Relaxed structures from a DFT study of CH2N adsorbed on Hf/N-terminated HfN(100)

They can include metastable forms and reference structures, such as a clean host or a free molecule. Learned potentials proposed many of the starting structures, and made any amorphous part.

A slab (CH2Hf40N41), relaxed in rev-vdW-DF2 with the first 40 atoms held:
84
Lattice="10.1277 0 0 0 10.1277 0 0 0 25" pbc="T T F"
N 0.01 0 6
Hf 5.074 0 6
N 3.048 1.013 6
Hf 8.112 1.013 6
Hf 1.023 2.026 6
N 6.087 2.026 6
Hf 4.061 3.038 6
N 9.125 3.038 6
N 2.035 4.051 6
Hf 7.099 4.051 6
Hf 0.01 5.064 6
N 5.074 5.064 6
Hf 3.048 6.077 6
N 8.112 6.077 6
N 1.023 7.089 6
Hf 6.087 7.089 6
N 4.061 8.102 6
Hf 9.125 8.102 6
Hf 2.035 9.115 6
N 7.099 9.115 6
Hf 0.01 0 8.265
N 5.074 0 8.265
Hf 3.048 1.013 8.265
N 8.112 1.013 8.265
N 1.023 2.026 8.265
Hf 6.087 2.026 8.265
N 4.061 3.038 8.265
Hf 9.125 3.038 8.265
Hf 2.035 4.051 8.265
N 7.099 4.051 8.265
N 0.01 5.064 8.265
Hf 5.074 5.064 8.265
N 3.048 6.077 8.265
Hf 8.112 6.077 8.265
Hf 1.023 7.089 8.265
N 6.087 7.089 8.265
Hf 4.061 8.102 8.265
N 9.125 8.102 8.265
N 2.035 9.115 8.265
Hf 7.099 9.115 8.265
Hf 5.076 0.002 10.53
Hf 8.118 1.009 10.526
Hf 1.039 2.053 10.536
Hf 4.039 3.049 10.519
Hf 7.099 4.051 10.528
Hf 0.032 5.053 10.519
Hf 3.033 6.049 10.536
Hf 6.081 7.093 10.526
Hf 9.123 8.1 10.53
Hf 2.036 9.115 10.529
N 7.099 9.115 10.547
N 0.017 0.008 10.557
N 3.049 1.015 10.559
N 6.08 2.03 10.561
N 9.128 3.04 10.561
N 2.036 4.051 10.582
N 5.071 5.062 10.561
N 8.119 6.072 10.561
N 1.022 7.087 10.559
N 4.055 8.094 10.557
Hf 3.052 1.004 12.711
Hf 6.095 2.02 12.707
Hf 9.118 3.036 12.711
Hf 5.081 5.066 12.711
Hf 8.104 6.082 12.707
Hf 1.019 7.098 12.711
Hf 4.064 8.104 12.709
Hf 7.099 9.115 12.71
Hf 0.008 10.126 12.709
N 1.016 2.016 12.834
N 4.082 3.027 12.78
N 10.117 5.075 12.78
N 3.055 6.087 12.834
N 5.075 0.005 12.856
N 8.117 1.011 12.853
N 7.099 4.051 12.852
N 6.082 7.091 12.853
N 9.124 8.097 12.856
N 2.035 9.115 12.852
Hf 2.036 4.051 13.002
N 2.035 4.053 15.041
C 2.029 4.059 16.299
H 2.859 3.637 16.908
H 1.192 4.486 16.896

A slab (CH2Hf40N41), relaxed in rev-vdW-DF2 with the first 40 atoms held:
84
Lattice="10.1277 0 0 0 10.1277 0 0 0 25" pbc="T T F"
N 0.01 0 6
Hf 5.074 0 6
N 3.048 1.013 6
Hf 8.112 1.013 6
Hf 1.023 2.026 6
N 6.087 2.026 6
Hf 4.061 3.038 6
N 9.125 3.038 6
N 2.035 4.051 6
Hf 7.099 4.051 6
Hf 0.01 5.064 6
N 5.074 5.064 6
Hf 3.048 6.077 6
N 8.112 6.077 6
N 1.023 7.089 6
Hf 6.087 7.089 6
N 4.061 8.102 6
Hf 9.125 8.102 6
Hf 2.035 9.115 6
N 7.099 9.115 6
Hf 0.01 0 8.265
N 5.074 0 8.265
Hf 3.048 1.013 8.265
N 8.112 1.013 8.265
N 1.023 2.026 8.265
Hf 6.087 2.026 8.265
N 4.061 3.038 8.265
Hf 9.125 3.038 8.265
Hf 2.035 4.051 8.265
N 7.099 4.051 8.265
N 0.01 5.064 8.265
Hf 5.074 5.064 8.265
N 3.048 6.077 8.265
Hf 8.112 6.077 8.265
Hf 1.023 7.089 8.265
N 6.087 7.089 8.265
Hf 4.061 8.102 8.265
N 9.125 8.102 8.265
N 2.035 9.115 8.265
Hf 7.099 9.115 8.265
N 3.045 1.016 10.547
Hf 8.123 1.023 10.537
Hf 1.006 2.032 10.54
Hf 4.058 3.03 10.52
Hf 7.116 4.054 10.506
Hf 10.121 5.061 10.506
Hf 3.052 6.084 10.52
Hf 6.103 7.083 10.54
N 4.065 8.099 10.547
Hf 9.114 8.092 10.537
Hf 2.036 9.126 10.53
Hf 5.073 10.117 10.53
N 6.088 2.027 10.557
N 9.121 3.044 10.606
N 2.03 4.058 10.557
N 5.079 5.057 10.557
N 8.116 6.071 10.606
N 1.021 7.088 10.557
N 7.101 9.117 10.564
N 0.008 10.126 10.564
Hf 0.008 0.014 12.723
Hf 3.045 1.009 12.706
Hf 6.07 2.01 12.703
Hf 2.049 4.049 12.701
N 7.013 4.021 12.704
N 0.097 5.094 12.704
Hf 5.061 5.066 12.701
Hf 1.04 7.105 12.703
Hf 4.064 8.106 12.706
Hf 7.101 9.101 12.723
N 4.059 3.035 12.847
N 3.051 6.08 12.847
N 8.107 1.025 12.864
N 1.012 2.043 12.866
Hf 9.104 3.095 12.868
Hf 8.133 6.02 12.868
N 6.097 7.072 12.866
N 9.13 8.09 12.864
N 2.034 9.122 12.858
N 5.075 10.121 12.858
N 8.618 4.558 14.615
C 8.615 4.556 15.885
H 8.91 3.669 16.479
H 8.318 5.442 16.48

A slab (CH2Hf40N41), relaxed in rev-vdW-DF2 with the first 40 atoms held:
84
Lattice="10.1277 0 0 0 10.1277 0 0 0 25" pbc="T T F"
N 0.01 0 6
Hf 5.074 0 6
N 3.048 1.013 6
Hf 8.112 1.013 6
Hf 1.023 2.026 6
N 6.087 2.026 6
Hf 4.061 3.038 6
N 9.125 3.038 6
N 2.035 4.051 6
Hf 7.099 4.051 6
Hf 0.01 5.064 6
N 5.074 5.064 6
Hf 3.048 6.077 6
N 8.112 6.077 6
N 1.023 7.089 6
Hf 6.087 7.089 6
N 4.061 8.102 6
Hf 9.125 8.102 6
Hf 2.035 9.115 6
N 7.099 9.115 6
Hf 0.01 0 8.265
N 5.074 0 8.265
Hf 3.048 1.013 8.265
N 8.112 1.013 8.265
N 1.023 2.026 8.265
Hf 6.087 2.026 8.265
N 4.061 3.038 8.265
Hf 9.125 3.038 8.265
Hf 2.035 4.051 8.265
N 7.099 4.051 8.265
N 0.01 5.064 8.265
Hf 5.074 5.064 8.265
N 3.048 6.077 8.265
Hf 8.112 6.077 8.265
Hf 1.023 7.089 8.265
N 6.087 7.089 8.265
Hf 4.061 8.102 8.265
N 9.125 8.102 8.265
N 2.035 9.115 8.265
Hf 7.099 9.115 8.265
Hf 5.061 0.052 10.515
Hf 8.079 1.033 10.536
Hf 1.044 2.009 10.534
Hf 4.077 2.991 10.516
Hf 7.076 4.013 10.533
Hf 10.117 5.061 10.533
Hf 3.041 6.075 10.511
N 8.095 6.066 10.547
N 1.04 7.097 10.55
Hf 6.097 7.092 10.508
Hf 9.146 8.099 10.526
Hf 2.054 9.147 10.526
N 0.002 0.001 10.575
N 3.042 1.014 10.603
N 6.09 2.026 10.587
N 9.127 3.036 10.579
N 2.033 4.049 10.564
N 5.071 5.062 10.564
N 4.066 8.107 10.563
N 7.103 9.117 10.563
Hf 9.088 3.042 12.726
N 4.042 3.164 12.696
Hf 2.015 4.073 12.703
Hf 5.08 5.079 12.7
Hf 8.129 6.088 12.698
Hf 1.009 7.077 12.7
Hf 4.063 8.089 12.697
Hf 7.121 9.096 12.701
N 5.14 10.019 12.692
Hf 0.028 10.116 12.719
N 8.097 1.011 12.83
N 1.012 2.032 12.835
N 7.071 4.032 12.83
N 3.046 6.079 12.838
N 6.088 7.089 12.836
N 2.046 9.115 12.831
N 10.123 5.049 12.867
N 9.136 8.109 12.863
Hf 3.131 1.043 13.061
Hf 5.937 1.974 13.085
N 4.215 1.396 14.656
C 5.36 1.751 15.337
H 5.892 0.956 15.898
H 5.338 2.688 15.928
